Relaxed structures from a DFT study of these cases:
- a layer of atomic H on the Si-terminated tetragonal MoSi2(112) surface; 9.7 H atoms/nm²
- subsurface interstitial H under the Si-terminated tetragonal MoSi2(112) surface
- inward diffusion of H at the Si-terminated tetragonal MoSi2(112) surface
- outward diffusion of H at the Si-terminated tetragonal MoSi2(112) surface
- the transition state for diffusion of H into the Si-terminated tetragonal MoSi2(112) surface

They can include metastable forms, forms that only their symmetry keeps from distorting, and reference structures, such as a clean host or a free molecule. Many lattices were held, and may come from another functional. Learned potentials proposed many of the starting structures, and made any amorphous part.

A slab (8 H, 20 Mo and 48 Si atoms), relaxed in rev-vdW-DF2 with the first 20 atoms held:
76
Lattice="9.0932 0 0 -4.5466 9.0856 0 0 0 24" pbc="T T F"
Si 2.273 3.452 5.5
Si 6.82 3.452 5.5
Si -2.273 7.995 5.5
Si 2.273 7.995 5.5
Si 0 2.289 6.172
Si 4.546 2.289 6.172
Si 0 6.832 6.172
Si 4.546 6.832 6.172
Mo 2.273 1.168 6.82
Mo 6.82 1.168 6.82
Mo -2.273 5.711 6.82
Mo 2.273 5.711 6.82
Si 0 0.047 7.468
Si 4.546 0.047 7.468
Si 0 4.59 7.468
Si 4.546 4.59 7.468
Si 2.273 3.426 8.141
Si 6.82 3.426 8.141
Si -2.273 7.969 8.141
Si 2.273 7.969 8.141
Mo 0.003 2.296 8.8
Mo 4.545 2.296 8.799
Mo -0.003 6.838 8.804
Mo 4.549 6.838 8.802
Si 2.273 1.168 9.399
Si 6.819 1.164 9.399
Si -2.274 5.705 9.395
Si 2.273 5.709 9.403
Si -0.002 0.008 10.094
Si 4.55 0.011 10.098
Si 0.002 4.55 10.101
Si 4.542 4.553 10.102
Mo 6.818 3.421 10.749
Mo 2.273 3.428 10.756
Mo -2.278 7.972 10.758
Mo 2.276 7.973 10.752
Si -0.006 2.323 11.448
Si 4.546 2.323 11.445
Si 0.015 6.855 11.432
Si 4.546 6.859 11.444
Si 2.284 1.155 12.022
Si -2.281 5.651 12.019
Si 6.819 1.149 12.051
Si 2.272 5.69 12.083
Mo -0.006 0.025 12.749
Mo 4.538 0.028 12.741
Mo -0.019 4.555 12.735
Mo 4.568 4.56 12.737
Si 2.264 3.409 13.339
Si 6.812 3.414 13.345
Si -2.121 7.838 13.274
Si 2.276 7.951 13.339
H -3.311 8.849 14.036
Si -0.003 2.302 14.225
Si 4.552 2.309 14.202
Si 0.029 6.823 14.223
Si 4.514 6.796 14.202
Mo 2.276 5.675 14.586
Mo 6.805 1.136 14.678
Mo 2.283 1.153 14.688
Mo -2.26 5.691 14.681
Si 4.505 0.033 15.322
Si 0.078 4.573 15.325
Si 4.579 4.595 15.34
Si 8.954 0.011 15.41
Si 2.557 3.382 15.968
Si 7.134 3.355 15.958
Si 1.914 7.811 15.971
Si -2.588 7.892 16.002
H 2.08 1.496 16.391
H 6.507 1.572 16.353
H -2.073 6.083 16.385
H 2.503 3.448 17.47
H 7.12 3.441 17.458
H 1.932 7.913 17.478
H -2.544 8.002 17.5

A slab (8 H, 20 Mo and 48 Si atoms), relaxed in rev-vdW-DF2 with the first 20 atoms held:
76
Lattice="9.0932 0 0 -4.5466 9.0856 0 0 0 24" pbc="T T F"
Si 2.273 3.452 5.5
Si 6.82 3.452 5.5
Si -2.273 7.995 5.5
Si 2.273 7.995 5.5
Si 0 2.289 6.172
Si 4.546 2.289 6.172
Si 0 6.832 6.172
Si 4.546 6.832 6.172
Mo 2.273 1.168 6.82
Mo 6.82 1.168 6.82
Mo -2.273 5.711 6.82
Mo 2.273 5.711 6.82
Si 0 0.047 7.468
Si 4.546 0.047 7.468
Si 0 4.59 7.468
Si 4.546 4.59 7.468
Si 2.273 3.426 8.141
Si 6.82 3.426 8.141
Si -2.273 7.969 8.141
Si 2.273 7.969 8.141
Mo 0.002 2.296 8.802
Mo 4.545 2.296 8.801
Mo -0.001 6.837 8.802
Mo 4.549 6.839 8.803
Si 2.273 1.167 9.403
Si 6.821 1.162 9.398
Si -2.279 5.705 9.376
Si 2.274 5.708 9.404
Si 0.003 0.015 10.107
Si 4.543 0.009 10.097
Si 0.009 4.55 10.098
Si 4.544 4.552 10.1
Mo 2.271 7.974 10.748
Mo 2.274 3.43 10.759
Mo 6.821 3.424 10.752
Mo -2.274 7.963 10.762
Si 4.554 2.313 11.442
Si 0.028 6.873 11.442
Si 4.525 6.871 11.429
Si 0.002 2.316 11.454
Si -2.193 5.67 11.948
Si 2.275 1.145 12.04
Si 6.827 1.139 12.048
Si 2.289 5.694 12.091
Mo 4.541 0.028 12.745
Mo 4.56 4.537 12.735
Mo -0.022 4.565 12.742
Mo 0.004 0.028 12.757
Si 2.27 3.408 13.336
Si 6.829 3.397 13.342
H 5.584 5.961 13.303
Si -2.263 7.98 13.337
Si 2.285 7.955 13.329
Si -0.017 2.312 14.21
Si 4.539 2.28 14.203
Si 0.001 6.829 14.208
Si 4.467 6.947 14.498
Mo 2.271 5.686 14.589
Mo 6.816 1.128 14.689
Mo 2.273 1.153 14.683
Mo -2.284 5.691 14.696
Si 4.502 0.018 15.317
Si 4.456 4.545 15.338
Si -0.018 4.585 15.331
Si -0.023 0.101 15.368
Si 2.052 3.388 15.969
Si 6.554 3.359 15.964
Si 1.982 7.843 15.956
Si -2.414 7.92 15.966
H 2.257 1.524 16.398
H 6.711 1.509 16.398
H -2.293 5.983 16.415
H 2.093 3.482 17.47
H 6.654 3.472 17.459
H 2.053 7.911 17.463
H -2.39 8.01 17.465

A slab (8 H, 20 Mo and 48 Si atoms), relaxed in rev-vdW-DF2 with the first 20 atoms held:
76
Lattice="9.0932 0 0 -4.5466 9.0856 0 0 0 24" pbc="T T F"
Si 2.273 3.452 5.5
Si 6.82 3.452 5.5
Si -2.273 7.995 5.5
Si 2.273 7.995 5.5
Si 0 2.289 6.172
Si 4.546 2.289 6.172
Si 0 6.832 6.172
Si 4.546 6.832 6.172
Mo 2.273 1.168 6.82
Mo 6.82 1.168 6.82
Mo -2.273 5.711 6.82
Mo 2.273 5.711 6.82
Si 0 0.047 7.468
Si 4.546 0.047 7.468
Si 0 4.59 7.468
Si 4.546 4.59 7.468
Si 2.273 3.426 8.141
Si 6.82 3.426 8.141
Si -2.273 7.969 8.141
Si 2.273 7.969 8.141
Mo 0.001 2.297 8.802
Mo 4.546 2.297 8.8
Mo -0.002 6.836 8.801
Mo 4.549 6.837 8.803
Si 2.273 1.168 9.403
Si 6.819 1.164 9.395
Si -2.274 5.708 9.397
Si 2.273 5.706 9.402
Si 0 0.006 10.097
Si 4.543 0.008 10.097
Si 0.003 4.554 10.103
Si 4.545 4.553 10.1
Mo 2.271 7.967 10.745
Mo 2.274 3.43 10.761
Mo 6.815 3.424 10.752
Mo -2.276 7.971 10.756
Si 0.011 2.313 11.444
Si 0.005 6.865 11.441
Si 4.545 6.865 11.448
Si 4.546 2.317 11.45
Si 2.275 1.14 12.042
Si 6.812 1.105 12.02
Si -2.26 5.696 12.022
Si 2.281 5.696 12.085
Mo -0.001 0.023 12.743
Mo 4.538 0.028 12.74
Mo -0.023 4.559 12.741
Mo 4.557 4.557 12.742
Si 6.95 3.292 13.263
Si 2.265 3.404 13.337
Si -2.276 7.957 13.339
Si 2.276 7.958 13.343
H 5.793 4.322 14.052
Si 4.514 2.275 14.229
Si 0.001 6.834 14.196
Si 4.519 6.836 14.231
Si 0.005 2.296 14.271
Mo 2.263 5.683 14.586
Mo 2.268 1.137 14.68
Mo 6.814 1.144 14.681
Mo -2.261 5.695 14.693
Si 4.493 0.016 15.319
Si 9.019 0.012 15.32
Si -0.014 4.598 15.334
Si 4.413 4.585 15.43
Si 2.027 3.356 15.964
Si 6.603 3.358 15.993
Si 1.942 7.83 15.959
Si -2.574 7.915 15.972
H 2.156 1.464 16.398
H 6.684 1.495 16.399
H -2.246 6.076 16.402
H 2.078 3.453 17.464
H 6.666 3.464 17.49
H 2.004 7.927 17.465
H -2.513 8.02 17.47

A slab (8 H, 20 Mo and 48 Si atoms), relaxed in rev-vdW-DF2 with the first 20 atoms held:
76
Lattice="9.0932 0 0 -4.5466 9.0856 0 0 0 24" pbc="T T F"
Si 2.273 3.452 5.5
Si 6.82 3.452 5.5
Si -2.273 7.995 5.5
Si 2.273 7.995 5.5
Si 0 2.289 6.172
Si 4.546 2.289 6.172
Si 0 6.832 6.172
Si 4.546 6.832 6.172
Mo 2.273 1.168 6.82
Mo 6.82 1.168 6.82
Mo -2.273 5.711 6.82
Mo 2.273 5.711 6.82
Si 0 0.047 7.468
Si 4.546 0.047 7.468
Si 0 4.59 7.468
Si 4.546 4.59 7.468
Si 2.273 3.426 8.141
Si 6.82 3.426 8.141
Si -2.273 7.969 8.141
Si 2.273 7.969 8.141
Mo 0.003 2.296 8.799
Mo 4.546 2.295 8.795
Mo -0.002 6.838 8.802
Mo 4.548 6.839 8.801
Si 2.274 1.166 9.401
Si 6.819 1.165 9.401
Si -2.274 5.706 9.399
Si 2.274 5.707 9.401
Si -0.001 0.008 10.091
Si 4.548 0.007 10.097
Si 0.001 4.553 10.099
Si 4.546 4.552 10.1
Mo 6.82 3.421 10.748
Mo 2.272 3.427 10.752
Mo -2.283 7.973 10.759
Mo 2.282 7.973 10.75
Si -0.003 2.322 11.438
Si 4.546 2.309 11.432
Si 0.002 6.861 11.435
Si 4.548 6.861 11.438
Si 2.274 1.145 12.037
Si 6.822 1.144 12.05
Si -2.267 5.684 12.039
Si 2.268 5.688 12.075
Mo 4.537 0.026 12.726
Mo 4.57 4.543 12.729
Mo -0.019 4.559 12.731
Mo 0.007 0.038 12.784
Si 2.27 3.405 13.334
Si 6.815 3.412 13.337
Si 2.246 7.953 13.331
Si -2.239 7.957 13.352
Si 0.008 2.311 14.178
Si 4.558 2.288 14.174
Si 4.534 6.629 14.174
Si -0.002 6.828 14.194
H 4.398 8.288 14.35
Mo 2.275 5.676 14.573
Mo 6.814 1.143 14.68
Mo 2.282 1.159 14.676
Mo -2.272 5.683 14.68
Si 4.496 0.035 15.302
Si 0.068 4.574 15.317
Si 4.58 4.508 15.361
Si -0.013 0.277 15.608
Si 2.486 3.393 15.966
Si 7.102 3.363 15.958
Si 1.907 7.819 15.953
Si -2.631 7.904 15.988
H 6.446 1.574 16.342
H 2.24 1.52 16.391
H -2.102 6.087 16.381
H 7.105 3.443 17.459
H 2.408 3.483 17.466
H 1.925 7.914 17.461
H -2.406 8.038 17.468

A slab (8 H, 20 Mo and 48 Si atoms), relaxed in rev-vdW-DF2 with the first 20 atoms held:
76
Lattice="9.0932 0 0 -4.5466 9.0856 0 0 0 24" pbc="T T F"
Si 2.273 3.452 5.5
Si 6.82 3.452 5.5
Si -2.273 7.995 5.5
Si 2.273 7.995 5.5
Si 0 2.289 6.172
Si 4.546 2.289 6.172
Si 0 6.832 6.172
Si 4.546 6.832 6.172
Mo 2.273 1.168 6.82
Mo 6.82 1.168 6.82
Mo -2.273 5.711 6.82
Mo 2.273 5.711 6.82
Si 0 0.047 7.468
Si 4.546 0.047 7.468
Si 0 4.59 7.468
Si 4.546 4.59 7.468
Si 2.273 3.426 8.141
Si 6.82 3.426 8.141
Si -2.273 7.969 8.141
Si 2.273 7.969 8.141
Mo 0.003 2.295 8.799
Mo 4.546 2.294 8.798
Mo -0.001 6.839 8.805
Mo 4.547 6.834 8.792
Si 2.276 1.169 9.402
Si 6.818 1.168 9.402
Si -2.268 5.705 9.405
Si 2.267 5.706 9.407
Si 0.001 0.011 10.091
Si 4.547 0.009 10.101
Si 4.546 4.532 10.094
Si 0.001 4.552 10.107
Mo 2.272 3.43 10.758
Mo 6.82 3.426 10.751
Mo -2.279 7.974 10.754
Mo 2.28 7.972 10.752
Si 4.54 6.815 11.348
Si -0.004 2.326 11.436
Si 0.004 6.851 11.436
Si 4.546 2.325 11.455
Si 2.268 1.147 12.04
Si 6.827 1.144 12.047
Si -2.299 5.69 12.07
Si 2.3 5.698 12.108
Mo 0.008 0.026 12.73
Mo 4.538 0.017 12.739
Mo 4.563 4.527 12.75
Mo -0.019 4.56 12.74
H 4.672 7.373 13.044
Si 2.266 3.407 13.342
Si 6.81 3.41 13.339
Si -2.227 7.955 13.333
Si 2.265 7.956 13.345
Si -0.005 2.31 14.193
Si 4.549 2.258 14.154
Si 0.006 6.817 14.181
Mo 2.281 5.677 14.607
Mo 2.252 1.125 14.681
Mo 6.807 1.12 14.676
Mo -2.266 5.678 14.707
Si 4.5 6.785 14.726
Si 4.493 0.02 15.314
Si 9.037 0.083 15.332
Si 4.593 4.466 15.349
Si 0.075 4.573 15.327
Si 7.144 3.329 15.966
Si 2.497 3.361 15.978
Si 1.903 7.824 15.969
Si -2.498 7.9 15.956
H 2.137 1.54 16.384
H 6.544 1.567 16.356
H -1.964 6.062 16.39
H 7.162 3.418 17.466
H 2.429 3.456 17.478
H 1.956 7.911 17.475
H -2.565 7.988 17.454

A slab (8 H, 20 Mo and 48 Si atoms), relaxed in rev-vdW-DF2 with the first 20 atoms held:
76
Lattice="9.0932 0 0 -4.5466 9.0856 0 0 0 24" pbc="T T F"
Si 2.273 3.452 5.5
Si 6.82 3.452 5.5
Si -2.273 7.995 5.5
Si 2.273 7.995 5.5
Si 0 2.289 6.172
Si 4.546 2.289 6.172
Si 0 6.832 6.172
Si 4.546 6.832 6.172
Mo 2.273 1.168 6.82
Mo 6.82 1.168 6.82
Mo -2.273 5.711 6.82
Mo 2.273 5.711 6.82
Si 0 0.047 7.468
Si 4.546 0.047 7.468
Si 0 4.59 7.468
Si 4.546 4.59 7.468
Si 2.273 3.426 8.141
Si 6.82 3.426 8.141
Si -2.273 7.969 8.141
Si 2.273 7.969 8.141
Mo 0.003 2.299 8.8
Mo 4.546 2.294 8.8
Mo -0.002 6.838 8.803
Mo 4.547 6.838 8.789
Si 2.275 1.166 9.404
Si 6.818 1.165 9.402
Si -2.27 5.704 9.399
Si 2.269 5.705 9.401
Si 0.001 0.037 10.102
Si 4.547 0.004 10.101
Si 0.002 4.549 10.105
Si 4.547 4.551 10.099
Mo 2.281 3.427 10.758
Mo 6.811 3.423 10.754
Mo -2.28 7.965 10.759
Mo 2.279 7.967 10.754
Si 4.543 6.898 11.339
Si 4.545 2.302 11.428
Si 0.005 6.863 11.438
Si -0.005 2.316 11.45
Si 2.274 1.142 12.049
Si -2.246 5.676 12.049
Si 6.818 1.141 12.058
Si 2.251 5.686 12.09
Mo 4.535 0.02 12.746
Mo 0.006 0.054 12.747
Mo -0.014 4.559 12.736
Mo 4.568 4.573 12.745
H 4.601 6.319 12.975
Si 2.271 3.407 13.345
Si -2.299 7.944 13.342
Si 6.808 3.412 13.35
Si 2.32 7.952 13.351
Si 0.004 2.307 14.165
Si 4.556 2.282 14.202
Si 0.007 6.829 14.169
Mo 2.284 5.679 14.601
Si 4.516 6.918 14.639
Mo 2.267 1.145 14.685
Mo 6.807 1.134 14.683
Mo -2.256 5.679 14.705
Si 4.497 0.018 15.315
Si 0.095 4.593 15.319
Si 4.6 4.567 15.345
Si -0.032 0.115 15.357
Si 7.207 3.338 15.966
Si 2.577 3.37 15.968
Si 1.921 7.836 15.964
Si -2.455 7.911 15.982
H 2.105 1.547 16.384
H 6.574 1.582 16.367
H -1.961 6.054 16.393
H 7.198 3.432 17.466
H 2.523 3.457 17.469
H 1.994 7.908 17.471
H -2.471 8.001 17.482
